Relaxed structures from a DFT study of an O vacancy near the interface of Al2O3 on Si(001)

They can include metastable forms and reference structures, such as a clean host or a free molecule. Learned potentials proposed many of the starting structures, and made any amorphous part.

A periodic cell (Al54H4O92Si104, charge +2), relaxed in r2SCAN:
254
Lattice="10.8885 0 0 0 10.8885 0 0.0498 0.3116 31.9149" pbc="T T T"
O 3.996 7.09 0.054
Si 0.216 5.21 0.412
Si 6.058 10.409 0.44
Si 10.567 0.436 0.544
Si 5.064 5.915 0.509
Si 2.55 3.144 0.582
Si 7.735 8.709 0.615
Si 8.325 2.57 0.702
Si 2.997 8.232 0.705
Si 1.338 6.897 1.741
Si 1.393 1.488 1.81
Si 6.784 6.933 1.812
Si 9.477 9.671 1.849
Si 6.839 1.264 1.901
Si 9.598 4.145 1.893
Si 4.076 4.287 1.914
Si 4.317 9.664 1.93
Si 5.476 2.801 3.137
Si 8.197 5.565 3.147
Si 0.014 8.269 3.127
Si 2.815 0.131 3.15
Si 0.033 2.792 3.28
Si 2.671 5.596 3.254
Si 5.529 8.248 3.332
Si 8.196 0.062 3.366
Si 6.84 4.179 4.516
Si 9.538 6.934 4.547
Si 1.408 9.638 4.496
Si 4.11 1.5 4.568
Si 1.376 4.193 4.622
Si 4.08 6.918 4.612
Si 9.566 1.46 4.654
Si 6.857 9.586 4.712
Si 0.067 0.083 5.937
Si 5.471 5.532 5.913
Si 10.892 5.57 5.943
Si 2.733 8.299 5.939
Si 5.46 0.123 5.964
Si 2.755 2.837 5.962
Si 8.183 2.852 5.95
Si 8.227 8.24 6.019
Si 1.394 1.46 7.323
Si 6.832 1.486 7.328
Si 4.122 4.199 7.307
Si 9.541 4.209 7.322
Si 1.382 6.931 7.312
Si 6.822 6.877 7.328
Si 4.091 9.643 7.323
Si 9.596 9.638 7.328
Si 2.74 0.103 8.7
Si 8.22 0.118 8.677
Si 0.013 2.827 8.676
Si 5.468 2.854 8.682
Si 8.19 5.549 8.706
Si 2.762 5.563 8.665
Si 0.044 8.291 8.697
Si 5.463 8.27 8.677
Si 4.107 1.483 10.024
Si 1.384 4.202 10.019
Si 9.549 6.952 10.04
Si 6.85 9.637 10.027
Si 9.554 1.475 10.088
Si 6.837 4.188 10.068
Si 4.113 6.909 10.066
Si 1.379 9.643 10.091
Si 5.507 0.149 11.357
Si 2.723 2.816 11.378
Si 0.026 5.588 11.366
Si 5.52 5.574 11.437
Si 2.74 8.264 11.43
Si 8.201 8.299 11.434
Si 8.164 2.823 11.455
Si 10.904 10.997 11.481
Si 4.14 4.141 12.69
Si 9.533 4.266 12.72
Si 4.156 9.676 12.675
Si 6.818 1.435 12.848
Si 1.388 1.493 12.823
Si 1.347 6.911 12.798
Si 6.888 6.941 12.845
Si 9.51 9.651 12.87
Si 2.796 5.488 14
Si 10.831 2.919 14.081
Si 5.512 8.404 14.088
Si 2.832 10.962 14.092
Si 5.414 2.803 14.161
Si 8.263 5.565 14.233
Si 10.856 8.259 14.217
Si 8.149 11.004 14.31
Si 4.08 7 15.233
Si 1.436 4.176 15.385
Si 1.411 9.665 15.433
Si 6.809 4.154 15.487
Si 4.088 1.426 15.605
Si 9.483 1.65 15.565
Si 6.739 9.633 15.739
Si 9.574 6.911 15.752
Si 0.449 0.613 16.482
Si 5.605 5.844 16.517
Si 2.165 2.282 16.613
Si 2.658 8.135 16.686
Si 0.526 5.785 16.794
Si 5.595 0.368 17.144
Si 7.906 2.742 17.05
Si 7.936 8.087 17.097
O 1.575 6.998 17.263
O 6.775 6.792 17.436
O 6.937 1.378 17.534
H 4.838 5.344 17.691
O 3.636 8.681 17.846
H 0.151 0.343 17.92
O 0.46 5.008 18.237
O 2.25 2.376 18.285
O 8.142 3.395 18.488
O 8.35 8.754 18.523
O 5.303 0.256 18.832
Al 6.399 6.247 19.193
Al 1.679 0.887 19.326
Al 1.169 3.663 19.293
O 1.591 10.06 19.316
Al 7.03 0.963 19.418
Al 3.801 8.298 19.524
O 8.79 0.642 19.615
O 2.616 4.75 19.573
O 5.503 7.656 19.643
O 5.614 4.789 19.75
Al 1.22 6.111 19.702
O 0.412 2.093 19.761
O 7.981 5.736 19.757
Al 8.676 9.696 20.026
Al 7.469 3.905 20.15
O 10.727 7.27 20.054
O 2.301 7.517 20.06
O 6.536 2.313 20.366
Al 0.929 8.815 20.373
Al 4.06 4.559 20.532
Al 4.499 11.043 20.527
O 2.97 1.044 20.562
Al 9.832 1.693 20.621
O 0.393 4.755 20.605
Al 9.129 6.728 20.64
O 6.983 10.32 20.685
O 10.245 9.677 20.833
O 4.367 9.347 20.855
O 9.033 3.221 21.108
O 8.142 8.202 21.168
Al 6.097 8.513 21.184
O 4.206 3.139 21.577
O 6.9 4.131 22.037
O 3.498 5.57 22.005
O 6.165 6.809 21.953
O 5.189 0.778 22.067
O 10.57 1.004 22.102
Al 2.932 1.992 22.052
Al 5.851 2.548 22.118
Al 10.45 4.624 22.118
O 1.463 9.267 22.149
O 9.087 5.811 22.18
O 1.614 3.206 22.307
Al 10.729 10.082 22.535
Al 6.902 10.953 22.49
Al 4.716 6.501 22.839
O 7.41 1.715 22.883
Al 8.348 3.206 22.879
Al 2.238 4.728 22.945
O 6.301 9.287 22.929
Al 8.372 8.465 22.959
O 0.775 5.685 23.08
Al 7.228 5.68 23.07
O 8.569 10.273 23.179
Al 0.516 2.047 23.319
O 10.125 8.344 23.291
O 2.121 1.109 23.366
O 10.118 3.314 23.364
O 4.089 7.98 23.416
Al 2.556 8.796 23.413
O 5.211 2.72 23.974
O 5.526 5.56 24.056
Al 0.126 7.022 24.052
O 7.771 7.234 24.057
O 7.982 4.415 24.211
O 0.092 10.765 24.343
O 2.969 4.145 24.438
Al 5.116 9.281 24.354
O 3.363 9.991 24.519
O 1.595 7.883 24.635
Al 4.737 4.216 24.751
Al 9.278 10.608 24.776
Al 2.036 0.323 24.989
O 5.95 10.933 25.004
Al 4.858 1.438 25.088
O 0.757 2.259 25.432
O 10.274 6.175 25.422
Al 8.85 5.087 25.534
O 3.221 1.579 25.687
Al 7.434 7.753 25.721
O 5.745 8.314 25.741
O 8.777 1.176 25.783
O 8.414 9.416 25.8
Al 2.283 3.211 25.923
Al 7.041 0.798 26.299
Al 2.001 8.291 26.319
O 7.687 6.088 26.403
O 1.545 10.079 26.443
O 5.829 2.044 26.531
Al 10.135 2.31 26.454
O 4.44 4.286 26.535
O 9.733 4 26.618
O 1.806 4.916 26.555
O 3.483 7.369 26.834
Al 0.188 5.647 27.018
Al 3.341 5.623 27.153
O 0.877 7.388 27.314
Al 5.125 8.033 27.44
Al 8.309 9.627 27.601
Al 4.795 2.829 27.759
O 2.719 2.853 27.819
O 7.411 8.182 27.774
Al 0.508 10.666 27.756
O 10.608 1.374 27.949
O 7.168 10.96 27.925
O 10.019 9.552 28.021
Al 7.599 6.463 28.137
O 5.649 6.475 28.23
O 9.578 6.566 28.282
O 4.825 9.429 28.355
Al 10.668 7.917 28.59
O 0.431 4.858 28.678
O 4.403 1.314 28.783
O 3.343 5.14 28.92
Al 2.642 1.449 28.977
O 5.837 3.685 28.951
O 1.796 10.798 28.975
Al 1.901 4.049 29.056
Al 5.534 10.8 29.066
Al 5.082 5.297 29.414
O 7.886 5.304 29.409
O 9.266 3.229 29.515
Al 9.73 5.119 29.514
O 1.385 2.503 29.845
Al 7.464 3.669 29.809
Al 10.518 1.974 29.86
O 0.51 8.421 30.008
Al 1.248 9.871 30.442
O 5.92 10.962 30.744
O 0.076 0.336 30.836
O 5.513 5.54 31.024
O 10.244 5.789 31.028
H 8.207 8.655 31.135
H 3.389 2.87 31.352
O 7.35 3.319 31.456
O 2.5 9.643 31.551
O 9.635 1.982 31.839
O 1.52 4.522 31.777

A periodic cell (Al54H4O92Si104, charge +2), relaxed in r2SCAN:
254
Lattice="10.8885 0 0 0 10.8885 0 0.0498 0.3116 31.9149" pbc="T T T"
Si 0.197 5.076 0.337
Si 6.054 10.341 0.444
Si 10.623 0.354 0.538
Si 2.576 3.068 0.547
Si 5.13 5.832 0.544
Si 3.05 8.105 0.646
Si 7.763 8.665 0.592
Si 8.42 2.486 0.663
Si 1.344 6.804 1.657
Si 1.43 1.424 1.807
Si 6.851 6.877 1.806
Si 9.501 9.617 1.844
Si 6.891 1.2 1.859
Si 9.652 4.047 1.901
Si 4.101 4.201 1.9
Si 4.334 9.552 1.913
Si 2.849 0.048 3.131
Si 5.528 2.732 3.116
Si 8.245 5.486 3.137
Si 0.057 8.2 3.084
Si 2.688 5.541 3.214
Si 0.081 2.715 3.294
Si 5.559 8.173 3.328
Si 8.224 10.898 3.356
Si 4.148 1.431 4.542
Si 6.868 4.123 4.506
Si 9.581 6.878 4.523
Si 1.431 9.575 4.478
Si 1.417 4.139 4.612
Si 4.096 6.854 4.595
Si 9.591 1.399 4.655
Si 6.886 9.531 4.698
Si 2.796 2.78 5.944
Si 8.211 2.803 5.945
Si 0.04 5.521 5.931
Si 5.494 5.478 5.901
Si 2.759 8.248 5.925
Si 0.093 10.912 5.929
Si 5.49 0.069 5.955
Si 8.263 8.188 5.999
Si 1.419 1.416 7.307
Si 6.854 1.443 7.321
Si 4.147 4.15 7.3
Si 9.565 4.171 7.312
Si 6.844 6.837 7.311
Si 1.406 6.891 7.305
Si 4.11 9.601 7.313
Si 9.617 9.591 7.323
Si 0.038 2.791 8.664
Si 5.493 2.816 8.679
Si 2.787 5.525 8.656
Si 8.211 5.515 8.697
Si 5.487 8.234 8.667
Si 0.068 8.253 8.694
Si 2.762 10.956 8.693
Si 8.243 10.969 8.67
Si 4.122 1.456 10.021
Si 1.4 4.176 10.012
Si 9.564 6.925 10.037
Si 6.864 9.611 10.021
Si 9.572 1.449 10.082
Si 6.854 4.162 10.064
Si 4.13 6.881 10.061
Si 1.395 9.616 10.087
Si 5.523 0.128 11.355
Si 2.739 2.797 11.374
Si 0.044 5.566 11.362
Si 5.537 5.554 11.435
Si 2.757 8.243 11.429
Si 8.217 8.28 11.43
Si 8.181 2.803 11.452
Si 0.033 10.978 11.478
Si 4.147 4.131 12.69
Si 9.544 4.255 12.717
Si 4.167 9.664 12.678
Si 6.826 1.423 12.849
Si 1.399 1.483 12.82
Si 1.355 6.899 12.798
Si 6.898 6.934 12.843
Si 9.517 9.643 12.868
Si 2.807 5.486 14.007
Si 10.84 2.913 14.079
Si 5.524 8.401 14.093
Si 2.843 10.961 14.094
Si 5.42 2.799 14.162
Si 8.275 5.564 14.229
Si 10.86 8.253 14.218
Si 8.159 11.001 14.315
Si 4.09 7.004 15.242
Si 1.432 4.183 15.386
Si 1.412 9.672 15.426
Si 6.814 4.167 15.476
Si 4.086 1.434 15.613
Si 9.485 1.658 15.568
Si 6.74 9.644 15.749
Si 9.566 6.92 15.762
Si 0.446 0.615 16.485
Si 5.605 5.842 16.531
Si 2.155 2.294 16.618
Si 2.66 8.151 16.686
Si 0.522 5.8 16.797
Si 7.902 2.77 17.051
Si 7.921 8.1 17.124
Si 5.601 0.392 17.155
O 1.573 7.014 17.245
O 6.941 1.406 17.532
O 6.755 6.805 17.457
H 4.819 5.301 17.667
O 3.621 8.713 17.848
H 0.141 0.336 17.918
O 0.443 5.04 18.241
O 2.219 2.41 18.282
O 8.118 3.453 18.475
O 8.33 8.783 18.545
O 5.309 0.286 18.834
Al 6.388 6.315 19.242
Al 1.674 0.927 19.349
Al 1.146 3.702 19.314
O 1.575 10.102 19.341
Al 7.025 1.015 19.435
Al 3.776 8.361 19.54
O 8.78 0.69 19.626
O 2.593 4.786 19.586
O 5.491 7.733 19.649
O 5.587 4.854 19.746
Al 1.197 6.159 19.727
O 0.404 2.124 19.788
O 7.971 5.797 19.783
O 10.705 7.325 20.085
O 2.278 7.568 20.066
Al 8.656 9.746 20.053
Al 7.461 3.952 20.155
O 6.505 2.368 20.361
Al 0.902 8.873 20.417
Al 4.51 0.216 20.547
O 2.99 1.113 20.539
Al 4.044 4.611 20.544
O 0.365 4.799 20.608
Al 9.825 1.726 20.663
Al 9.105 6.798 20.684
O 6.964 10.386 20.712
O 4.348 9.411 20.868
O 10.218 9.75 20.867
O 9.003 3.258 21.094
O 8.112 8.272 21.206
Al 6.075 8.583 21.207
O 4.191 3.199 21.602
Al 2.909 2.037 22.049
O 6.88 4.195 22.024
O 3.482 5.642 21.991
O 6.135 6.875 21.958
O 5.182 0.843 22.093
Al 5.837 2.614 22.135
Al 10.439 4.683 22.132
O 10.535 1.066 22.164
O 9.066 5.861 22.206
O 1.423 9.316 22.174
O 1.605 3.258 22.319
Al 6.887 11.02 22.528
Al 10.688 10.14 22.598
Al 4.682 6.575 22.847
O 7.397 1.784 22.891
Al 8.339 3.271 22.874
Al 2.23 4.787 22.93
Al 8.323 8.556 23.015
O 6.271 9.354 22.959
O 0.765 5.742 23.067
Al 7.193 5.741 23.076
O 2.127 1.095 23.305
O 10.077 8.384 23.275
O 8.521 10.36 23.278
Al 0.51 2.124 23.388
O 10.095 3.399 23.354
O 4.05 8.05 23.428
Al 2.516 8.878 23.447
O 5.238 2.8 24.014
Al 0.07 7.061 24.029
O 5.501 5.638 24.061
O 7.731 7.297 24.089
O 7.92 4.455 24.205
O 2.986 4.221 24.41
Al 5.06 9.352 24.38
O 10.917 10.772 24.393
O 1.544 7.905 24.619
O 3.325 10.056 24.556
Al 4.732 4.295 24.776
Al 9.232 10.763 24.888
Al 1.963 0.469 24.997
Al 4.873 1.521 25.119
O 5.92 10.989 25.073
O 0.885 2.197 25.25
O 10.203 6.202 25.394
Al 8.783 5.122 25.516
O 3.256 1.647 25.728
Al 2.224 3.225 25.811
Al 7.391 7.799 25.761
O 5.698 8.369 25.765
O 8.371 9.499 25.855
O 8.675 1.252 26.092
Al 1.921 8.293 26.296
Al 6.946 0.799 26.431
O 7.6 6.097 26.402
O 1.526 10.062 26.434
O 1.697 4.884 26.458
O 5.798 2.112 26.623
O 9.669 4.081 26.647
O 4.372 4.369 26.557
O 3.41 7.379 26.798
Al 0.107 5.596 26.965
Al 3.167 5.642 27.075
Al 9.633 2.451 27.289
O 0.81 7.343 27.297
Al 5.024 8.063 27.419
Al 8.288 9.625 27.652
Al 4.651 2.865 27.775
O 7.409 8.165 27.777
Al 0.515 10.547 27.762
O 2.703 2.892 27.879
O 10.679 1.215 28.042
O 7.092 10.914 28.031
Al 7.553 6.436 28.139
O 9.997 9.474 28.09
O 9.485 6.503 28.341
O 5.574 6.568 28.305
O 4.739 9.413 28.398
O 0.382 4.826 28.63
Al 10.623 7.818 28.62
O 4.369 1.295 28.799
O 3.077 5.329 28.895
Al 2.614 1.405 28.958
O 1.822 10.712 28.977
O 9.458 3 29.108
O 5.386 3.83 29.097
Al 1.821 4.022 29.086
Al 5.48 10.778 29.089
O 7.795 5.121 29.305
Al 9.624 4.901 29.403
Al 4.74 5.505 29.389
Al 10.583 1.82 29.889
O 1.401 2.439 29.891
O 0.533 8.292 30.026
Al 6.701 4.171 30.242
Al 1.309 9.743 30.41
O 5.86 10.913 30.774
O 0.154 11.087 30.875
O 5.584 5.442 30.97
O 10.145 5.478 30.985
H 8.238 8.596 31.118
H 3.44 2.788 31.349
O 7.515 3.293 31.392
O 2.597 9.511 31.482
O 9.721 1.919 31.748
O 1.567 4.457 31.715
O 4.108 7.26 31.886

A periodic cell (Al54H4O92Si104), relaxed in r2SCAN:
254
Lattice="10.8885 0 0 0 10.8885 0 0.0498 0.3116 31.9149" pbc="T T T"
O 4.037 7.132 0.094
Si 5.958 10.515 0.403
Si 8.364 2.608 0.493
Si 0.27 5.369 0.451
Si 5.117 5.978 0.546
Si 2.644 3.231 0.633
Si 7.704 8.837 0.567
Si 10.684 0.412 0.667
Si 3.054 8.305 0.692
Si 6.843 1.392 1.793
Si 9.613 4.18 1.801
Si 1.397 7.007 1.779
Si 6.82 7.044 1.812
Si 1.434 1.601 1.872
Si 9.454 9.715 1.875
Si 4.102 4.405 1.987
Si 4.324 9.735 1.965
Si 5.506 2.875 3.131
Si 8.241 5.632 3.096
Si 0.014 8.337 3.146
Si 2.846 0.214 3.182
Si 8.177 0.182 3.315
Si 0.029 2.889 3.279
Si 2.687 5.696 3.306
Si 5.549 8.324 3.347
Si 6.875 4.26 4.492
Si 9.56 6.979 4.545
Si 1.416 9.718 4.5
Si 9.565 1.535 4.636
Si 4.152 1.574 4.579
Si 1.377 4.274 4.633
Si 4.109 7.005 4.641
Si 6.876 9.687 4.694
Si 0.068 0.157 5.927
Si 8.198 2.926 5.942
Si 5.501 5.597 5.91
Si 2.745 8.38 5.946
Si 5.481 0.193 5.976
Si 2.771 2.905 5.953
Si 0.016 5.638 5.962
Si 8.244 8.315 5.989
Si 1.409 1.523 7.31
Si 6.855 1.554 7.327
Si 4.145 4.259 7.297
Si 9.554 4.269 7.326
Si 1.402 6.999 7.314
Si 6.846 6.951 7.314
Si 4.107 9.713 7.327
Si 9.612 9.695 7.315
Si 2.749 0.165 8.695
Si 8.237 0.171 8.665
Si 0.031 2.881 8.669
Si 5.483 2.91 8.679
Si 2.783 5.62 8.655
Si 8.203 5.613 8.698
Si 0.057 8.35 8.692
Si 5.481 8.329 8.668
Si 4.123 1.532 10.019
Si 1.407 4.252 10.008
Si 9.569 7.001 10.036
Si 6.87 9.688 10.019
Si 9.572 1.522 10.074
Si 6.849 4.248 10.059
Si 4.137 6.959 10.053
Si 1.396 9.693 10.083
Si 5.521 0.192 11.351
Si 2.745 2.866 11.371
Si 8.178 2.871 11.431
Si 0.045 5.628 11.356
Si 5.532 5.626 11.434
Si 2.76 8.305 11.413
Si 8.212 8.337 11.426
Si 0.027 0.151 11.466
Si 4.158 4.19 12.689
Si 9.545 4.301 12.704
Si 4.186 9.695 12.664
Si 1.405 1.531 12.798
Si 6.83 1.493 12.829
Si 1.38 6.94 12.778
Si 6.906 6.976 12.846
Si 9.523 9.689 12.85
Si 2.814 5.522 14.013
Si 10.845 2.947 14.058
Si 5.527 8.425 14.098
Si 2.853 10.996 14.052
Si 5.444 2.868 14.161
Si 8.271 5.577 14.227
Si 10.877 8.276 14.172
Si 8.149 0.154 14.272
Si 4.148 6.973 15.261
Si 1.444 4.185 15.379
Si 1.442 9.677 15.369
Si 9.498 1.662 15.521
Si 6.821 4.198 15.536
Si 4.098 1.472 15.554
Si 9.6 6.935 15.695
Si 6.769 9.682 15.713
Si 0.452 0.598 16.419
Si 2.159 2.269 16.584
Si 2.675 8.136 16.627
Si 5.678 5.902 16.657
Si 0.521 5.793 16.783
Si 7.944 2.728 17.046
Si 7.968 8.095 17.03
Si 5.59 0.426 17.089
O 1.569 7.017 17.154
O 6.838 6.911 17.282
O 6.962 1.377 17.502
H 0.133 0.285 17.838
H 4.887 5.357 17.778
O 3.603 8.695 17.812
O 2.218 2.329 18.244
O 0.452 5.024 18.23
O 8.509 8.74 18.401
O 8.258 3.345 18.479
O 5.189 0.364 18.721
Al 1.623 0.828 19.317
Al 1.097 3.597 19.265
O 1.486 10.006 19.29
Al 7.023 0.876 19.41
Al 3.735 8.237 19.474
O 8.779 0.591 19.597
O 2.535 4.645 19.603
O 5.43 7.576 19.643
O 0.34 2.031 19.656
Al 1.174 6.013 19.792
O 5.447 4.653 19.851
O 7.915 5.601 19.885
Al 8.63 9.621 19.939
O 2.246 7.449 20.006
Al 6.254 6.126 20.104
O 10.69 7.16 20.12
Al 7.6 3.762 20.16
O 6.574 2.263 20.34
O 6.888 10.153 20.309
Al 0.85 8.75 20.365
Al 4.461 11.075 20.419
O 2.918 1.03 20.514
Al 9.831 1.592 20.614
Al 3.926 4.389 20.607
O 0.328 4.622 20.613
Al 9.103 6.63 20.73
O 4.285 9.383 20.704
O 10.152 9.58 20.802
Al 6.022 8.702 20.991
O 8.039 8.092 21.102
O 9.055 3.115 21.152
O 4.164 3.007 21.67
O 6.09 6.55 21.852
O 5.216 0.704 21.953
O 10.643 0.883 21.995
O 3.402 5.456 22.029
Al 2.897 1.816 22.112
Al 5.861 2.467 22.112
O 6.93 4.021 22.102
Al 10.406 4.423 22.149
O 1.366 9.164 22.118
O 9.079 5.675 22.246
O 1.579 2.997 22.401
Al 10.623 9.991 22.518
Al 4.632 6.422 22.821
O 6.21 9.107 22.758
O 7.366 1.634 22.936
Al 8.181 8.423 22.921
Al 8.328 3.084 22.998
Al 2.166 4.567 22.978
Al 6.649 10.9 22.959
O 0.716 5.544 23.076
Al 7.208 5.537 23.157
O 9.977 8.265 23.159
O 2.291 0.728 23.342
O 3.975 7.951 23.28
O 8.331 10.193 23.287
O 10.079 3.124 23.411
Al 2.422 8.778 23.436
Al 0.439 1.752 23.458
Al 10.909 6.97 23.933
O 5.308 2.682 24.044
O 7.634 7.121 23.984
O 5.459 5.517 24.07
O 10.72 10.796 24.208
O 7.992 4.318 24.343
Al 4.983 9.127 24.334
O 2.99 4.064 24.427
O 5.708 10.783 24.535
O 1.459 7.825 24.581
Al 4.712 4.139 24.774
O 3.209 9.653 24.864
Al 9.13 10.484 24.876
Al 2.198 0.449 25.127
Al 5.149 1.389 25.207
O 1.07 2.017 25.154
O 10.218 6.203 25.354
Al 8.915 5.018 25.639
Al 7.412 7.648 25.677
O 5.709 8.228 25.691
O 8.536 9.033 25.715
O 3.487 1.576 25.808
Al 2.241 3.165 25.849
Al 2.067 8.451 26.188
O 8.628 0.558 26.299
O 1.847 5.02 26.426
O 1.401 10.233 26.425
O 7.726 6.048 26.462
O 6.094 1.985 26.599
O 4.363 4.186 26.609
O 10.032 4.243 26.811
Al 0.318 5.821 26.857
O 3.48 7.366 26.887
Al 3.295 5.621 27.224
O 0.852 7.539 27.206
Al 7.661 1.565 27.437
Al 8.202 9.794 27.371
Al 5.17 8.081 27.463
O 1.779 2.737 27.566
Al 5.034 2.862 27.699
O 7.276 8.271 27.721
Al 0.357 10.842 27.724
Al 10.869 3.218 27.956
O 9.921 9.68 28.008
Al 7.629 6.56 28.17
O 5.663 6.516 28.324
O 4.692 9.494 28.32
O 7.08 10.948 28.276
O 10.544 1.462 28.38
O 9.528 6.799 28.444
Al 10.662 8.121 28.489
O 4.247 1.527 28.639
O 0.597 5.049 28.721
Al 2.488 1.64 28.783
O 1.759 10.932 28.92
O 5.801 3.757 28.976
O 3.346 5.1 29.036
Al 5.416 10.865 29.034
Al 7.609 3.445 29.328
O 7.99 5.19 29.266
Al 5.136 5.305 29.473
Al 9.782 5.346 29.545
O 9.892 3.464 29.594
Al 1.858 4.45 29.804
O 0.616 8.5 29.905
O 1.556 2.652 30.02
Al 10.685 1.946 30.171
Al 1.4 9.922 30.337
O 5.583 11.054 30.777
O 0.305 0.331 31.023
O 7.61 3.185 31.071
O 5.557 5.553 31.103
O 10.351 6.001 31.064
H 8.211 8.742 31.119
H 3.532 2.974 31.458
O 2.614 9.662 31.494
O 1.673 4.702 31.665
O 9.764 1.954 31.873
